Relaxed surfaces of RuN2 (Pnnm)

Miller indices refer to the conventional cell with roughly a = 4.1 Å, b = 4.9 Å, c = 2.7 Å. A slab's termination, or an adsorbate's site, needn't be the most stable one. Unless it was free, the lattice is the bulk crystal's, which may come from another functional.

A (101) slab with S added as an adsorbate (N32Ru16S), relaxed in r2SCAN with the first 24 atoms held:
49
Lattice="4.8886 4.8858 0 -4.8886 4.8858 0 0 0 21.7342" pbc="T T F"
N -0.438 4.272 6.081
N -2.007 6.715 6.081
N 2.882 6.715 6.081
N -0.438 9.158 6.081
Ru -0.044 1.37 6.304
N 0.47 3.398 6.337
Ru -2.4 3.812 6.304
Ru 2.488 3.812 6.304
N -2.914 5.841 6.337
N 1.974 5.841 6.337
Ru -0.044 6.255 6.304
N 0.47 8.284 6.337
N -0.421 0.967 8.202
N -2.023 3.409 8.202
N 2.866 3.409 8.202
N -0.421 5.852 8.202
Ru -0.012 3.015 8.547
Ru -2.432 5.458 8.547
Ru 2.456 5.458 8.547
Ru -0.012 7.901 8.547
N 1.971 2.583 8.804
N -4.416 5.026 8.804
N 0.473 5.026 8.804
N 1.971 7.469 8.804
N -0.452 2.489 10.436
N 2.92 4.935 10.42
N -0.452 7.368 10.435
N -1.974 4.946 10.451
Ru 0.019 4.497 10.684
Ru -2.43 6.934 10.723
Ru 2.448 6.971 10.7
Ru 0.019 9.393 10.691
N 0.431 1.656 11.049
N -2.873 4.096 11.044
N 2.019 4.133 11.026
N 0.45 6.555 11.036
N -1.936 6.593 12.733
N -0.467 4.078 12.835
Ru 0.019 1.256 12.944
Ru 2.397 3.71 12.904
Ru 0.023 6.119 12.922
N -0.455 8.983 12.903
Ru -2.492 3.634 12.975
N 2.896 6.561 12.955
N 0.438 3.228 13.119
N 1.993 5.67 13.184
N 0.433 8.101 13.154
N -2.886 5.783 13.314
S -2.439 5.087 14.841

A (101) slab with S added as an adsorbate (N32Ru16S), relaxed in r2SCAN with the first 24 atoms held:
49
Lattice="4.8886 4.8858 0 -4.8886 4.8858 0 0 0 21.7342" pbc="T T F"
N -0.438 4.272 6.081
N -2.007 6.715 6.081
N 2.882 6.715 6.081
N -0.438 9.158 6.081
Ru -0.044 1.37 6.304
N 0.47 3.398 6.337
Ru -2.4 3.812 6.304
Ru 2.488 3.812 6.304
N -2.914 5.841 6.337
N 1.974 5.841 6.337
Ru -0.044 6.255 6.304
N 0.47 8.284 6.337
N -0.421 0.967 8.202
N -2.023 3.409 8.202
N 2.866 3.409 8.202
N -0.421 5.852 8.202
Ru -0.012 3.015 8.547
Ru -2.432 5.458 8.547
Ru 2.456 5.458 8.547
Ru -0.012 7.901 8.547
N 1.971 2.583 8.804
N -4.416 5.026 8.804
N 0.473 5.026 8.804
N 1.971 7.469 8.804
N -0.455 2.479 10.417
N -1.974 4.941 10.436
N 2.913 4.929 10.427
N -0.436 7.355 10.464
Ru 0.018 4.524 10.701
Ru -2.441 6.932 10.686
Ru 2.43 6.959 10.719
Ru 0.009 9.384 10.675
N 0.433 1.652 11.003
N -2.874 4.099 11.02
N 2.017 4.122 11.033
N 0.44 6.518 11.037
Ru 0.023 1.255 12.9
Ru -2.52 3.69 12.926
Ru 2.39 3.7 12.926
N -0.493 4.097 12.901
N 2.854 6.544 12.879
N -2.022 6.557 12.867
N -0.479 8.976 12.869
N 0.421 3.232 13.099
N -2.923 5.675 13.109
N 0.434 8.137 13.143
N 1.988 5.651 13.202
Ru -0.01 6.132 13.297
S -0.324 6.161 15.405
